Relaxed surfaces of HgIn2S4 (R3m)

Miller indices refer to the conventional cell with roughly a = 7.7 Å, c = 18.9 Å. A slab's termination, or an adsorbate's site, needn't be the most stable one. Unless it was free, the lattice is the bulk crystal's, which may come from another functional.

A (01-15) slab (8 Hg, 16 In and 32 S atoms), relaxed in r2SCAN+rVV10 with the first 22 atoms held:
56
Lattice="7.7439 0 0 3.872 12.812 0 0 0 27.4514" pbc="T T F"
S 5.92 12.177 11.822
S 9.568 12.177 11.822
S 3.872 5.824 12.049
S 7.744 5.966 11.967
Hg 7.744 3.529 12.527
Hg 3.872 1.115 12.79
In 5.86 7.536 12.756
In 9.628 7.536 12.756
In 3.872 11.542 13.107
S 7.744 9.204 13.508
S 3.872 9.083 13.556
S 2.078 2.826 13.726
S 5.666 2.826 13.726
In 3.872 4.531 14.439
S 2.048 6.326 15.1
S 5.696 6.326 15.1
S 3.872 0.115 15.244
S 3.872 12.785 15.327
Hg 7.744 10.49 15.804
In 1.988 1.685 16.034
In 5.756 1.685 16.034
Hg 3.872 8.076 16.068
S 1.504 1.918 6.966
In 8.357 3.646 8.364
S 6.366 5.248 8.355
S 3.724 11.958 8.352
S 2.344 5.451 8.461
S 7.745 11.794 8.812
In 1.948 0.591 9.002
Hg 7.998 6.858 9.44
In 5.878 0.512 9.583
In 4.296 4.658 9.73
Hg 3.947 9.979 9.696
S 4.049 2.218 10.142
S 7.883 2.131 10.337
S 5.852 8.614 10.39
S 9.457 8.711 10.407
In 7.611 10.423 10.998
In 7.746 5.946 16.446
S 3.89 3.337 16.796
S 7.764 3.406 16.882
S 9.867 9.825 16.929
S 5.596 9.88 16.919
In 3.848 11.633 17.795
S 5.892 0.522 18.415
S 1.742 0.603 18.441
In 7.656 12.101 18.486
S 7.704 7.029 18.729
S 3.84 7.034 18.809
Hg 6.969 3.281 19.114
In 5.746 8.806 19.157
In 9.597 8.824 19.191
Hg 4.637 5.17 19.979
S 3.805 10.261 20.059
S 7.665 10.242 20.154
S 5.805 3.518 21.129

A (11-20) slab (6 Hg, 12 In and 24 S atoms), relaxed in r2SCAN+rVV10 with the first 20 atoms held:
42
Lattice="7.6943 0 0 -0.0996 10.9161 0 0 0 26.1794" pbc="T T F"
S 1.809 5.333 11.042
S 5.751 5.58 11.012
In 5.702 8.154 11.101
In 1.905 2.696 11.206
S 1.954 0.122 11.296
S 5.606 10.791 11.265
Hg 0.007 0.005 13.09
In 3.8 0.041 13.09
S 0.148 2.651 13.09
S 3.734 2.666 13.09
Hg 5.876 4.196 13.09
In 1.782 6.766 13.09
S 3.852 8.244 13.09
S 7.442 8.219 13.09
S 1.954 0.122 14.884
S 5.606 10.791 14.914
In 1.905 2.696 14.973
S 1.809 5.333 15.137
In 5.702 8.154 15.078
S 5.751 5.58 15.168
S 5.956 10.774 7.092
S 6.394 5.945 7.179
In 6.052 8.472 7.779
Hg 4.748 4.565 8.328
S 4.004 7.73 9.034
In 5.92 1.259 9.138
S 3.738 2.55 9.062
S 0.185 2.858 9.192
In 7.632 5.481 9.447
S 0.108 8.154 9.508
Hg 2.558 9.43 9.727
Hg 2.558 9.43 16.452
In 7.632 5.481 16.732
S 0.108 8.154 16.671
In 5.92 1.259 17.042
S 0.185 2.858 16.988
S 3.738 2.55 17.117
S 4.004 7.73 17.145
Hg 4.748 4.565 17.851
In 6.052 8.472 18.4
S 6.394 5.945 19
S 5.956 10.774 19.087

A (01-15) slab (8 Hg, 16 In and 32 S atoms), relaxed in r2SCAN+rVV10 with the first 24 atoms held:
56
Lattice="7.7439 0 0 3.872 12.812 0 0 0 28.4807" pbc="T T F"
S 3.872 3.353 11.429
S 7.744 3.232 11.477
S 5.666 9.787 11.647
S 9.822 9.787 11.647
In 3.872 11.492 12.36
S 1.824 0.475 13.022
S 5.92 0.475 13.022
S 7.744 6.934 13.248
S 3.872 7.076 13.166
Hg 3.872 4.639 13.726
Hg 7.744 2.225 13.99
In 5.756 8.646 13.955
In 9.732 8.646 13.955
In 7.744 12.652 14.307
S 3.872 10.314 14.707
S 7.744 10.193 14.755
S 1.794 3.936 14.925
S 5.95 3.936 14.925
In 7.744 5.642 15.638
S 5.92 7.436 16.299
S 9.568 7.436 16.299
S 7.744 1.225 16.443
S 3.872 1.084 16.526
Hg 3.872 11.601 17.004
Hg 3.872 0.975 7.228
Hg 7.744 3.316 8.124
S 2.282 2.978 8.195
S 5.462 2.978 8.195
In 3.872 4.768 9.427
S 1.975 6.428 9.573
S 5.769 6.428 9.573
S 3.872 0.138 9.756
S 7.744 0.07 10.011
In 1.936 1.626 10.665
In 5.808 1.626 10.665
Hg 3.872 7.899 10.716
In 7.744 5.741 11.04
Hg 7.744 10.893 11.087
In 1.898 2.857 17.351
In 5.846 2.857 17.351
Hg 7.744 8.825 17.553
In 3.872 6.748 17.678
S 7.744 4.497 17.952
S 6.028 10.892 17.986
S 9.46 10.892 17.986
S 3.872 4.337 18.192
In 7.744 12.672 18.944
S 2.052 1.574 19.639
S 5.692 1.574 19.639
In 7.744 0.299 19.806
S 3.872 8.064 19.792
S 7.744 8.081 20.037
In 5.818 9.782 20.24
In 9.67 9.782 20.24
S 7.744 11.314 21.151
S 3.872 11.15 21.304

A (01-15) slab (8 Hg, 16 In and 32 S atoms), relaxed in r2SCAN+rVV10 with the first 24 atoms held:
56
Lattice="7.7439 0 0 3.872 12.812 0 0 0 28.4807" pbc="T T F"
S 3.872 3.353 11.429
S 7.744 3.232 11.477
S 5.666 9.787 11.647
S 9.822 9.787 11.647
In 3.872 11.492 12.36
S 1.824 0.475 13.022
S 5.92 0.475 13.022
S 7.744 6.934 13.248
S 3.872 7.076 13.166
Hg 3.872 4.639 13.726
Hg 7.744 2.225 13.99
In 5.756 8.646 13.955
In 9.732 8.646 13.955
In 7.744 12.652 14.307
S 3.872 10.314 14.707
S 7.744 10.193 14.755
S 1.794 3.936 14.925
S 5.95 3.936 14.925
In 7.744 5.642 15.638
S 5.92 7.436 16.299
S 9.568 7.436 16.299
S 7.744 1.225 16.443
S 3.872 1.084 16.526
Hg 3.872 11.601 17.004
Hg 3.872 0.922 7.138
Hg 7.744 3.316 8.132
S 2.284 2.965 8.209
S 5.46 2.965 8.209
In 3.872 4.759 9.419
S 1.979 6.431 9.577
S 5.765 6.431 9.577
S 3.872 0.14 9.74
S 7.744 0.064 10.018
In 1.941 1.624 10.646
In 5.803 1.624 10.646
Hg 3.872 7.904 10.711
In 7.744 5.74 11.035
Hg 7.744 10.903 11.07
In 1.9 2.86 17.348
In 5.844 2.86 17.348
Hg 7.744 8.834 17.542
In 3.872 6.752 17.673
S 7.744 4.496 17.954
S 6.029 10.898 17.984
S 9.459 10.898 17.984
S 3.872 4.34 18.189
In 7.744 12.678 18.94
S 2.051 1.577 19.638
S 5.693 1.577 19.638
In 7.744 0.3 19.802
S 3.872 8.07 19.788
S 7.744 8.086 20.031
In 5.818 9.786 20.237
In 9.67 9.786 20.237
S 7.744 11.318 21.15
S 3.872 11.153 21.302

A (01-12) slab (8 Hg, 16 In and 32 S atoms), relaxed in r2SCAN+rVV10 with the first 26 atoms held:
56
Lattice="7.7439 0 0 0 15.3885 0 0 0 25.2561" pbc="T T F"
S 3.872 3.945 11.083
In 1.988 5.702 11.129
In 5.756 5.702 11.129
S 3.872 7.532 11.099
S 3.872 11.64 11.083
In 1.988 13.396 11.129
In 5.756 13.396 11.129
S 3.872 15.226 11.099
S 0 3.852 11.218
S 0 7.442 11.193
S 0 11.547 11.218
S 0 15.137 11.193
Hg 3.872 1.979 12.628
Hg 3.872 9.674 12.628
S 1.824 5.606 13.765
S 5.92 5.606 13.765
S 1.824 13.301 13.765
S 5.92 13.301 13.765
In 0 3.701 13.931
Hg 0 7.602 13.895
In 0 11.395 13.931
Hg 0 15.296 13.895
S 1.794 1.854 14.013
S 5.95 1.854 14.013
S 1.794 9.548 14.013
S 5.95 9.548 14.013
S 2.002 1.681 8.068
S 5.742 1.681 8.068
S 2.01 9.555 8.123
S 5.734 9.555 8.123
Hg 0 5.961 8.152
S 2.298 5.762 8.447
S 5.446 5.762 8.447
Hg 3.872 11.594 8.399
S 2.029 13.432 8.523
S 5.715 13.432 8.523
Hg 3.872 3.261 8.647
In 3.872 15.185 8.581
In 3.872 7.976 8.663
In 0 1.668 9.567
In 0 9.557 9.626
In 3.872 5.632 15.327
In 3.872 13.297 15.257
In 2.036 1.744 16.481
In 5.708 1.744 16.481
In 1.952 9.693 16.49
In 5.792 9.693 16.49
S 0 11.422 16.515
S 0 3.783 16.559
S 3.872 7.755 16.707
S 3.872 15.329 16.782
S 3.872 3.536 16.895
S 3.872 11.333 16.937
S 0 0.427 17.03
Hg 0 6.063 17.01
S 0 8.313 17.606

A (02-21) slab (16 Hg, 32 In and 64 S atoms), relaxed in r2SCAN+rVV10 with the first 42 atoms held:
112
Lattice="13.2981 0 0 4.5096 14.8168 0 0 0 27.5442" pbc="T T F"
S 12.06 4.424 11.4
S 14.314 11.833 11.4
Hg 2.406 7.362 11.738
Hg 4.661 14.771 11.738
In 9.95 2.988 12.088
In 11.108 6.792 12.088
In 12.205 10.396 12.088
In 13.363 14.201 12.088
In 3.301 3.043 12.177
In 5.556 10.451 12.177
In 6.571 6.095 12.516
In 8.826 13.503 12.516
S 7.865 1.654 12.801
S 10.12 9.062 12.801
S 1.216 1.802 13.043
S 2.261 5.235 13.043
S 8.967 5.365 12.963
S 3.471 9.21 13.043
S 4.515 12.643 13.043
S 11.222 12.774 12.963
Hg 13.306 4.045 13.772
Hg 15.561 11.453 13.772
S 10.997 2.841 14.51
S 12.06 6.331 14.51
S 13.252 10.249 14.51
S 14.314 13.74 14.51
S 4.321 2.732 14.577
S 6.576 10.141 14.577
S 5.411 6.448 14.701
S 7.665 13.856 14.701
Hg 6.8 1.978 15.039
Hg 9.055 9.386 15.039
In 2.204 1.408 15.389
In 3.301 5.012 15.389
In 4.459 8.816 15.389
In 5.556 12.42 15.389
In 9.95 5.066 15.478
In 12.205 12.475 15.478
In 10.966 0.71 15.817
In 13.221 8.118 15.817
S 1.216 3.677 16.102
S 3.471 11.086 16.102
S 13.357 5.824 7.591
S 14.569 9.826 7.584
S 12.086 2.154 7.805
S 8.741 13.596 7.838
S 15.275 13.557 7.756
S 5.154 2.613 7.926
S 6.17 6.217 7.854
S 7.407 9.846 7.93
Hg 17.43 14.501 8.16
In 14.011 7.809 8.774
In 3.608 0.992 9.01
In 10.135 1.047 8.998
In 4.352 4.773 9.035
Hg 8.268 5.99 8.967
Hg 10.751 12.844 9.025
In 5.539 8.415 9.08
In 7.088 12.048 9.083
In 13.103 3.999 9.154
In 15.395 11.439 9.17
S 3.273 7.1 9.346
Hg 9.421 9.286 9.287
S 9.075 3.31 9.639
S 10.333 6.958 9.593
S 11.484 10.634 9.606
S 6.024 14.369 9.576
S 2.251 3.274 9.732
S 4.579 10.827 9.692
S 12.415 14.683 9.676
Hg 6.812 2.216 9.912
S 13.271 8.083 11.203
S 11.02 0.679 11.348
S 4.553 0.847 11.331
S 5.466 4.259 11.261
S 6.751 8.234 11.271
S 7.893 11.525 11.369
S 7.609 4.031 16.22
S 0.061 0.008 16.253
S 8.68 7.252 16.302
S 10.051 11.289 16.316
S 11.026 14.657 16.289
S 15.524 7.415 16.458
Hg 8.909 13.395 17.573
S 3.205 0.885 17.785
S 10.929 4.716 17.849
S 6.612 12.217 17.817
S 13.296 12.197 17.815
S 4.198 4.765 17.879
S 5.332 8.541 17.883
S 9.711 1.128 17.977
In 5.054 2.518 17.991
In 7.369 9.829 17.98
S 12.233 8.405 18.101
Hg 6.223 6.242 18.297
In 8.644 3.582 18.405
In 9.913 7.031 18.442
Hg 14.181 4.195 18.451
In 11.202 10.818 18.506
In 12.077 14.361 18.54
Hg 16.204 11.298 18.568
In 5.404 14.496 18.718
In 14.779 7.719 18.984
Hg 11.649 1.282 19.369
S 6.876 1.932 19.499
S 9.22 9.333 19.489
S 10.386 12.929 19.722
S 8.119 5.66 19.764
S 16.843 13.396 19.802
S 13.851 1.878 19.942
S 14.229 5.744 20.224
S 15.453 9.65 20.161
